Relaxed structures from a DFT study of the gas-phase ligand exchange WCl6 + AlH(CH3)2 → WHCl5 + Al(CH3)2Cl

They can include metastable forms and fragments. Learned potentials proposed many of the starting structures.

The products' complex (1 Al, 2 C, 6 Cl, 7 H and 1 W atoms, singlet), relaxed in ωB97X-D3(BJ):
17
pbc="F F F"
W -1.491 2.389 -0.438
Cl -3.395 3.593 -0.444
Cl -1.077 3.016 1.664
Cl -0.217 3.703 -1.744
Cl -2.449 0.848 -1.739
Cl 0.642 1.143 -0.539
Cl -1.3 -0.804 1.585
Al 0.513 -1.085 0.401
C 2.133 -1.11 1.478
H 3.039 -0.991 0.859
H 2.131 -0.304 2.23
H 2.235 -2.065 2.023
C 0.199 -2.155 -1.195
H -0.723 -1.854 -1.72
H 0.091 -3.223 -0.937
H 1.034 -2.076 -1.912
H -1.365 0.974 0.429
